Relaxed structures from a DFT study of one CH4 molecule on free-standing monolayer h-BN with a four-atom hole (one N and its three neighbours) whose 6 rim atoms are replaced by O

They can include metastable forms, forms that only their symmetry keeps from distorting, and reference structures, such as a clean host or a free molecule. Many lattices were held, and may come from another functional. Learned potentials proposed many of the starting structures, and made any amorphous part.

A sheet (33 B, 1 C, 4 H, 29 N and 6 O atoms), relaxed in r2SCAN+rVV10:
73
Lattice="14.9898 0 0 -7.4949 12.9816 0 0 0 14" pbc="T T F"
B 3.735 0.635 4.911
B 11.303 0.635 4.947
B 6.264 0.684 4.936
B 8.774 0.684 4.949
N 3.709 2.092 4.917
N 6.255 2.126 4.927
N 8.783 2.126 4.937
N 11.329 2.092 4.94
O -1.178 2.218 4.936
O 1.226 2.218 4.929
B 2.461 2.843 4.926
B 4.984 2.828 4.922
B 7.519 2.846 4.927
B 10.055 2.828 4.935
B 12.577 2.843 4.938
B 0.024 2.884 4.937
N -2.466 4.29 4.941
N 0.024 4.321 4.946
N 2.515 4.29 4.936
N 5.011 4.28 4.922
N 7.519 4.291 4.917
N 10.027 4.28 4.927
B -1.227 5.027 4.948
B 1.275 5.027 4.948
B 3.768 5.009 4.932
B 6.268 5.014 4.916
B 8.771 5.014 4.917
B 11.27 5.009 4.934
N -3.725 6.454 4.934
N 3.773 6.454 4.94
N 6.275 6.469 4.912
N 8.763 6.469 4.907
B -2.476 7.176 4.947
B 5.023 7.182 4.928
B 7.519 7.22 4.899
B 10.016 7.182 4.916
N -4.97 8.626 4.909
N -2.469 8.614 4.949
N 5.019 8.626 4.934
N 7.519 8.69 4.883
B -3.713 9.332 4.927
B 6.246 9.396 4.913
B 8.793 9.396 4.883
O -6.12 10.778 4.86
N -3.699 10.768 4.924
O 6.17 10.778 4.926
B -4.942 11.486 4.889
B -2.462 11.498 4.938
B 4.991 11.486 4.943
O -4.918 12.86 4.886
N -2.48 12.94 4.929
O 4.967 12.861 4.944
N -1.226 6.463 4.956
N 1.275 6.463 4.959
B 0.024 7.18 4.963
B 2.524 7.176 4.956
N 0.024 8.619 4.969
N 2.517 8.614 4.964
B -1.222 9.338 4.96
B 1.27 9.338 4.969
B 3.761 9.332 4.953
N -1.218 10.78 4.957
N 1.266 10.78 4.969
N 3.747 10.768 4.958
B 0.024 11.505 4.96
B 2.51 11.498 4.963
N 0.024 12.948 4.951
N 2.528 12.94 4.956
H 7.678 10.62 7.439
H 8.854 9.342 7.835
H 7.116 9.047 8.062
C 7.904 9.798 8.119
H 7.976 10.174 9.14

A sheet (33 B, 1 C, 4 H, 29 N and 6 O atoms), relaxed in r2SCAN+rVV10:
73
Lattice="14.9898 0 0 -7.4949 12.9816 0 0 0 14" pbc="T T F"
N 7.498 0.004 5.624
B 3.714 0.673 5.598
B 6.243 0.721 5.615
B 8.752 0.721 5.617
B 11.281 0.673 5.602
N 3.688 2.129 5.597
N 11.308 2.129 5.6
N 6.234 2.163 5.607
N 8.762 2.163 5.609
O -1.199 2.255 5.584
O 1.205 2.255 5.582
B 0.003 2.922 5.596
B 2.44 2.88 5.597
B 4.962 2.865 5.604
B 7.498 2.884 5.607
B 10.033 2.865 5.606
B 12.556 2.88 5.599
N -2.488 4.327 5.614
N 2.493 4.327 5.613
N 4.99 4.317 5.607
N 7.498 4.329 5.605
N 10.005 4.317 5.609
N 0.003 4.358 5.619
B 3.746 5.046 5.615
B 11.249 5.046 5.616
B -1.248 5.064 5.623
B 1.254 5.064 5.623
B 6.246 5.051 5.607
B 8.749 5.051 5.608
N -3.747 6.491 5.623
N -1.248 6.5 5.635
N 1.253 6.5 5.635
N 3.752 6.491 5.625
N 6.254 6.506 5.609
N 8.742 6.506 5.609
B -2.497 7.213 5.632
B 0.003 7.217 5.639
B 2.502 7.213 5.634
B 5.001 7.219 5.618
B 9.995 7.219 5.616
B 7.498 7.257 5.607
N -4.991 8.664 5.615
N -2.49 8.651 5.635
N 0.003 8.656 5.644
N 2.495 8.651 5.639
N 4.997 8.663 5.618
N 7.498 8.728 5.601
B -3.734 9.369 5.624
B -1.243 9.375 5.639
B 1.249 9.375 5.642
B 3.739 9.369 5.629
B 6.223 9.433 5.603
B 8.772 9.434 5.6
O -6.142 10.815 5.587
N -3.72 10.805 5.62
N -1.239 10.817 5.636
N 1.245 10.817 5.639
N 3.725 10.805 5.626
O 6.147 10.815 5.591
B -4.963 11.523 5.598
B -2.483 11.535 5.624
B 0.003 11.542 5.634
B 2.488 11.535 5.628
B 4.968 11.523 5.604
O -4.94 12.898 5.584
O 4.945 12.897 5.591
N -2.501 12.977 5.613
N 2.506 12.977 5.617
H 7.483 12.975 6.949
C 0.016 0.009 8.036
H 0.92 0.521 8.37
H 14.13 0.537 8.417
H 7.512 11.969 8.418

A sheet (33 B, 1 C, 4 H, 29 N and 6 O atoms), relaxed in r2SCAN+rVV10:
73
Lattice="14.9898 0 0 -7.4949 12.9816 0 0 0 14" pbc="T T F"
H 14.055 0.508 5.643
H 0.844 0.552 5.585
H 7.487 11.97 5.585
C 14.969 0.009 5.97
H -7.481 12.972 7.057
N 7.493 0.004 8.375
B 3.709 0.673 8.4
B 6.238 0.722 8.384
B 8.747 0.722 8.384
B 11.276 0.673 8.401
N 3.683 2.129 8.401
N 11.303 2.129 8.402
N 6.229 2.163 8.392
N 8.757 2.163 8.393
O -1.204 2.255 8.415
O 1.2 2.255 8.414
B -0.002 2.922 8.401
B 2.435 2.88 8.401
B 4.957 2.865 8.395
B 7.493 2.884 8.393
B 10.028 2.865 8.396
B 12.551 2.881 8.401
N -2.493 4.328 8.386
N 2.488 4.328 8.385
N 4.985 4.318 8.392
N 7.493 4.329 8.396
N 10 4.318 8.393
N -0.002 4.358 8.378
B 3.741 5.046 8.384
B 11.244 5.046 8.384
B -1.253 5.064 8.375
B 1.249 5.064 8.375
B 6.241 5.052 8.393
B 8.744 5.052 8.393
N -1.253 6.5 8.363
N 1.248 6.5 8.363
N 3.747 6.492 8.376
N 6.249 6.507 8.392
N 8.736 6.507 8.392
N 11.238 6.492 8.375
B -2.502 7.213 8.366
B -0.002 7.217 8.359
B 2.497 7.213 8.367
B 4.996 7.22 8.384
B 9.989 7.219 8.384
B 7.493 7.257 8.395
N -4.996 8.664 8.384
N -2.495 8.651 8.362
N -0.002 8.656 8.355
N 2.491 8.652 8.363
N 4.992 8.664 8.385
N 7.493 8.729 8.401
B -3.738 9.369 8.373
B -1.248 9.376 8.358
B 1.244 9.376 8.359
B 3.734 9.369 8.375
B 6.218 9.434 8.401
B 8.767 9.434 8.4
O -6.147 10.816 8.413
N -3.724 10.805 8.376
N -1.244 10.817 8.362
N 1.24 10.817 8.363
N 3.72 10.805 8.378
O 6.142 10.816 8.414
B -4.968 11.523 8.399
B -2.488 11.536 8.373
B -0.002 11.543 8.366
B 2.483 11.536 8.375
B 4.964 11.523 8.401
O -4.945 12.898 8.413
O 4.94 12.898 8.415
N -2.506 12.977 8.385
N 2.501 12.977 8.386
